Relaxed surfaces of ZrSc2N3 (Immm)

Miller indices refer to the conventional cell with roughly a = 3.2 Å, b = 4.5 Å, c = 9.6 Å. A slab's termination, or an adsorbate's site, needn't be the most stable one. Unless it was free, the lattice is the bulk crystal's, which may come from another functional.

A (103) slab (12 N, 8 Sc and 4 Zr atoms), relaxed in r2SCAN:
24
Lattice="4.5205 0 0 -2.2603 6.7901 0 0 0 21.8059" pbc="T T F"
N 2.26 2.275 7.525
N 0 4.517 7.521
N 2.26 6.763 7.523
Sc 2.26 0.002 7.595
Sc 0 2.239 7.58
Zr 2.26 4.533 7.606
N 0 2.255 9.749
N 2.26 4.528 9.723
N 0 6.78 9.741
Zr 2.26 2.242 9.791
Sc 0 4.536 9.798
Sc 2.26 6.786 9.781
Zr 2.26 0.012 12.015
Sc 0 2.257 12.025
Sc 2.26 4.508 12.008
N 2.26 2.263 12.065
N 0 4.516 12.083
N -2.26 6.789 12.057
Sc 0 0.014 14.226
Sc 2.26 2.252 14.211
Zr 0 4.511 14.2
N 0 2.28 14.282
N 2.26 4.526 14.285
N 0 6.769 14.281

A (103) slab with O added as an adsorbate (24 N, 1 O, 16 Sc and 8 Zr atoms), relaxed in r2SCAN with the first 24 atoms held:
49
Lattice="2.2603 6.7901 0 -9.041 0 0 0 0 21.8059" pbc="T T F"
Sc -6.781 0.002 6.345
Sc -2.26 0.002 6.345
Sc -4.521 2.239 6.33
Sc 0 2.239 6.33
N -6.781 2.275 6.275
N -2.26 2.275 6.275
N -4.521 4.517 6.271
N 0 4.517 6.271
N -6.781 6.763 6.273
N -2.26 6.763 6.273
Zr -6.781 4.533 6.356
Zr -2.26 4.533 6.356
Zr -6.781 2.242 8.541
Zr -2.26 2.242 8.541
N -4.521 2.255 8.499
N 0 2.255 8.499
N -6.781 4.528 8.473
Sc -4.521 4.536 8.548
N -2.26 4.528 8.473
Sc 0 4.536 8.548
Sc -6.781 6.786 8.531
N -4.521 6.78 8.491
Sc -2.26 6.786 8.531
N 0 6.78 8.491
N 0 4.542 10.709
Zr -6.786 0.005 10.781
N -6.788 2.258 10.819
Sc -4.516 2.258 10.783
N -2.254 2.256 10.809
Sc -0.005 2.306 10.826
Sc -6.825 4.51 10.813
N -4.521 4.521 10.836
Sc -2.216 4.517 10.814
Zr 0.005 6.738 10.828
N -6.783 6.78 10.82
N -2.258 6.78 10.824
Sc -4.524 0.016 13.011
N -2.264 0.035 12.983
Sc 0.003 0.029 13.018
N 0.004 2.228 13.012
Sc -6.789 2.257 12.994
N -4.524 2.277 13.018
Sc -2.252 2.253 13.001
N -6.727 4.517 13.015
Zr -4.523 4.497 12.972
N -2.313 4.523 13.011
N -4.517 6.773 13.004
Zr 0.002 4.511 13.517
O 0.001 4.56 15.296

A (103) slab with O added as an adsorbate (24 N, 1 O, 16 Sc and 8 Zr atoms), relaxed in r2SCAN with the first 24 atoms held:
49
Lattice="2.2603 6.7901 0 -9.041 0 0 0 0 21.8059" pbc="T T F"
Sc -6.781 0.002 6.345
Sc -2.26 0.002 6.345
Sc -4.521 2.239 6.33
Sc 0 2.239 6.33
N -6.781 2.275 6.275
N -2.26 2.275 6.275
N -4.521 4.517 6.271
N 0 4.517 6.271
N -6.781 6.763 6.273
N -2.26 6.763 6.273
Zr -6.781 4.533 6.356
Zr -2.26 4.533 6.356
Zr -6.781 2.242 8.541
Zr -2.26 2.242 8.541
N -4.521 2.255 8.499
N 0 2.255 8.499
N -6.781 4.528 8.473
Sc -4.521 4.536 8.548
N -2.26 4.528 8.473
Sc 0 4.536 8.548
Sc -6.781 6.786 8.531
N -4.521 6.78 8.491
Sc -2.26 6.786 8.531
N 0 6.78 8.491
N -2.277 2.23 10.809
N -6.764 2.275 10.801
Sc -4.524 2.272 10.841
Sc 0.003 2.253 10.761
Sc -6.738 4.528 10.796
N -4.508 4.535 10.829
Sc -2.284 4.51 10.791
N 0.018 4.517 10.82
Zr -4.487 6.766 10.814
N -2.271 6.777 10.794
Zr -0.046 6.785 10.802
N 2.243 6.784 10.798
N -6.891 0.123 12.879
N -2.139 4.411 12.886
Zr -0.005 4.482 12.946
Sc -0.004 0.032 12.974
Sc -2.271 2.234 12.976
Sc -6.771 2.277 12.974
N -0.001 2.278 13.01
N -6.761 4.543 13.05
N -0.024 6.745 13.025
N -4.521 2.299 13.103
Zr -4.452 4.563 13.288
Sc -2.38 6.677 13.341
O -3.502 5.548 14.678

A (103) slab (24 N, 16 Sc and 8 Zr atoms), relaxed in r2SCAN with the first 24 atoms held:
48
Lattice="2.2603 6.7901 0 -9.041 0 0 0 0 21.8059" pbc="T T F"
Sc -6.781 0.002 6.345
Sc -2.26 0.002 6.345
Sc -4.521 2.239 6.33
Sc 0 2.239 6.33
N -6.781 2.275 6.275
N -2.26 2.275 6.275
N -4.521 4.517 6.271
N 0 4.517 6.271
N -6.781 6.763 6.273
N -2.26 6.763 6.273
Zr -6.781 4.533 6.356
Zr -2.26 4.533 6.356
Zr -6.781 2.242 8.541
Zr -2.26 2.242 8.541
N -4.521 2.255 8.499
N 0 2.255 8.499
N -6.781 4.528 8.473
Sc -4.521 4.536 8.548
N -2.26 4.528 8.473
Sc 0 4.536 8.548
Sc -6.781 6.786 8.531
N -4.521 6.78 8.491
Sc -2.26 6.786 8.531
N 0 6.78 8.491
Zr -6.781 0.008 10.771
Zr -2.26 0.009 10.772
N -6.781 2.26 10.812
Sc -4.52 2.257 10.777
N -2.26 2.261 10.812
Sc 0 2.256 10.778
Sc -6.781 4.509 10.761
N -4.52 4.516 10.832
Sc -2.26 4.51 10.762
N 0 4.517 10.832
N -6.78 6.787 10.807
N -2.26 6.788 10.807
Sc -4.52 0.013 12.975
Sc 0 0.01 12.974
Sc -6.78 2.252 12.962
N -4.52 2.278 13.033
Sc -2.261 2.254 12.962
N -0.001 2.279 13.033
N -6.781 4.521 13.04
Zr -4.521 4.506 12.951
N -2.26 4.526 13.041
Zr 0.001 4.508 12.95
N -4.521 6.768 13.029
N 0.002 6.77 13.027

A (010) slab (12 N, 8 Sc and 4 Zr atoms), relaxed in r2SCAN:
24
Lattice="3.2022 0 0 0 9.5985 0 0 0 21.7808" pbc="T T F"
N 1.601 1.575 7.505
N 1.601 4.799 7.544
N 1.601 8.024 7.505
Zr 0 0 7.614
Sc 0 3.211 7.573
Sc 0 6.387 7.573
N 0 0 9.713
N 0 3.197 9.736
N 0 6.401 9.736
Sc 1.601 1.631 9.778
Zr 1.601 4.799 9.78
Sc 1.601 7.968 9.778
Zr 0 0 12
N 1.601 1.602 12.045
Sc 0 3.168 12.003
Sc 0 6.43 12.003
N 1.601 7.997 12.045
N 1.601 4.799 12.067
N 0 0 14.236
Sc 1.601 1.588 14.207
Zr 1.601 4.799 14.166
Sc 1.601 8.01 14.207
N 0 3.224 14.276
N 0 6.374 14.276

A (010) slab with O added as an adsorbate (24 N, 1 O, 16 Sc and 8 Zr atoms), relaxed in r2SCAN with the first 24 atoms held:
49
Lattice="6.4045 0 0 0 9.5985 0 0 0 21.7808" pbc="T T F"
N 1.601 1.575 6.255
N 4.803 1.575 6.255
Sc 0 3.211 6.323
Sc 3.202 3.211 6.323
N 1.601 4.799 6.294
N 4.803 4.799 6.294
Sc 0 6.387 6.323
Sc 3.202 6.387 6.323
N 1.601 8.024 6.255
N 4.803 8.024 6.255
Zr 0 0 6.364
Zr 3.202 0 6.364
N 0 0 8.463
N 3.202 0 8.463
Sc 1.601 1.631 8.528
Sc 4.803 1.631 8.528
N 0 3.197 8.486
N 3.202 3.197 8.486
Zr 1.601 4.799 8.53
Zr 4.803 4.799 8.53
N 0 6.401 8.486
N 3.202 6.401 8.486
Sc 1.601 7.968 8.528
Sc 4.803 7.968 8.528
Zr 0 0 10.726
Zr 3.202 0 10.764
N 1.614 1.591 10.772
N 4.79 1.591 10.772
Sc 0 3.21 10.788
Sc 3.202 3.228 10.825
N 1.601 4.799 10.835
N 4.804 4.799 10.835
Sc 0 6.389 10.788
Sc 3.202 6.37 10.825
N 1.614 8.008 10.772
N 4.79 8.008 10.772
N 0 3.038 12.849
N 0 6.561 12.849
N 3.202 0 12.94
Sc 1.584 1.587 12.947
Sc 4.82 1.587 12.947
Sc 1.584 8.012 12.947
Sc 4.82 8.012 12.947
N 0 0 12.951
N 3.202 3.244 13.087
N 3.202 6.354 13.087
Zr 1.507 4.799 13.235
Zr 4.898 4.799 13.235
O 0 4.799 14.615

A (010) slab with O added as an adsorbate (24 N, 1 O, 16 Sc and 8 Zr atoms), relaxed in r2SCAN with the first 24 atoms held:
49
Lattice="6.4045 0 0 0 9.5985 0 0 0 21.7808" pbc="T T F"
N 1.601 1.575 6.255
N 4.803 1.575 6.255
Sc 0 3.211 6.323
Sc 3.202 3.211 6.323
N 1.601 4.799 6.294
N 4.803 4.799 6.294
Sc 0 6.387 6.323
Sc 3.202 6.387 6.323
N 1.601 8.024 6.255
N 4.803 8.024 6.255
Zr 0 0 6.364
Zr 3.202 0 6.364
N 0 0 8.463
N 3.202 0 8.463
Sc 1.601 1.631 8.528
Sc 4.803 1.631 8.528
N 0 3.197 8.486
N 3.202 3.197 8.486
Zr 1.601 4.799 8.53
Zr 4.803 4.799 8.53
N 0 6.401 8.486
N 3.202 6.401 8.486
Sc 1.601 7.968 8.528
Sc 4.803 7.968 8.528
N 1.601 4.799 10.679
Zr 0.004 0 10.77
Zr 3.198 0 10.77
N 1.601 1.605 10.812
N 4.803 1.595 10.787
Sc 0.033 3.21 10.807
Sc 3.169 3.21 10.807
N 4.803 4.799 10.839
Sc 0.033 6.388 10.807
Sc 3.169 6.388 10.807
N 1.601 7.993 10.812
N 4.803 8.003 10.787
N 0.008 0 12.967
N 3.194 0 12.967
Sc 1.601 1.594 12.993
Sc 4.803 1.609 12.981
N 3.242 3.193 12.999
N 6.365 3.193 12.999
Zr 4.803 4.799 12.968
N 3.242 6.405 12.998
N 6.365 6.405 12.999
Sc 1.601 8.005 12.994
Sc 4.803 7.99 12.981
Zr 1.601 4.799 13.511
O 1.605 4.802 15.291

A (010) slab with O added as an adsorbate (24 N, 1 O, 16 Sc and 8 Zr atoms), relaxed in r2SCAN with the first 24 atoms held:
49
Lattice="6.4045 0 0 0 9.5985 0 0 0 21.7808" pbc="T T F"
N 1.601 1.575 6.255
N 4.803 1.575 6.255
Sc 0 3.211 6.323
Sc 3.202 3.211 6.323
N 1.601 4.799 6.294
N 4.803 4.799 6.294
Sc 0 6.387 6.323
Sc 3.202 6.387 6.323
N 1.601 8.024 6.255
N 4.803 8.024 6.255
Zr 0 0 6.364
Zr 3.202 0 6.364
N 0 0 8.463
N 3.202 0 8.463
Sc 1.601 1.631 8.528
Sc 4.803 1.631 8.528
N 0 3.197 8.486
N 3.202 3.197 8.486
Zr 1.601 4.799 8.53
Zr 4.803 4.799 8.53
N 0 6.401 8.486
N 3.202 6.401 8.486
Sc 1.601 7.968 8.528
Sc 4.803 7.968 8.528
N 1.601 1.6 10.825
N 4.803 1.596 10.814
Sc 0.029 3.197 10.791
Sc 3.173 3.197 10.791
N 1.601 4.807 10.786
N 4.803 4.777 10.779
Sc 0.037 6.419 10.764
Sc 3.165 6.419 10.764
N 1.601 8.009 10.77
N 4.803 8.03 10.756
Zr 0.018 9.59 10.803
Zr 3.184 9.59 10.803
N 3.338 6.394 12.841
N 6.269 6.394 12.841
Zr 4.803 4.825 12.889
Sc 4.803 7.99 12.933
N 0 0.004 12.996
N 3.203 0.004 12.996
Sc 1.601 1.597 13.007
Sc 4.803 1.604 12.991
N 0.009 3.239 13.053
N 3.193 3.239 13.053
Zr 1.601 4.911 13.262
Sc 1.601 7.85 13.289
O 1.601 6.284 14.654

A (010) slab (24 N, 16 Sc and 8 Zr atoms), relaxed in r2SCAN with the first 24 atoms held:
48
Lattice="6.4045 0 0 0 9.5985 0 0 0 21.7808" pbc="T T F"
N 1.601 1.575 6.255
N 4.803 1.575 6.255
Sc 0 3.211 6.323
Sc 3.202 3.211 6.323
N 1.601 4.799 6.294
N 4.803 4.799 6.294
Sc 0 6.387 6.323
Sc 3.202 6.387 6.323
N 1.601 8.024 6.255
N 4.803 8.024 6.255
Zr 0 0 6.364
Zr 3.202 0 6.364
N 0 0 8.463
N 3.202 0 8.463
Sc 1.601 1.631 8.528
Sc 4.803 1.631 8.528
N 0 3.197 8.486
N 3.202 3.197 8.486
Zr 1.601 4.799 8.53
Zr 4.803 4.799 8.53
N 0 6.401 8.486
N 3.202 6.401 8.486
Sc 1.601 7.968 8.528
Sc 4.803 7.968 8.528
Zr 0 0 10.753
Zr 3.202 0 10.753
N 1.601 1.601 10.796
N 4.803 1.601 10.796
Sc 0 3.173 10.755
Sc 3.202 3.173 10.755
N 1.601 4.799 10.82
N 4.803 4.799 10.82
Sc 0 6.425 10.755
Sc 3.202 6.425 10.755
N 1.601 7.997 10.796
N 4.803 7.997 10.796
Zr 1.601 4.799 12.921
Zr 4.803 4.799 12.922
N 0 0 12.989
N 3.202 0 12.989
Sc 1.601 1.59 12.961
Sc 4.803 1.591 12.96
N 0.001 3.223 13.034
N 3.202 3.223 13.033
N 0.001 6.375 13.033
N 3.202 6.375 13.032
Sc 1.601 8.008 12.961
Sc 4.803 8.008 12.96
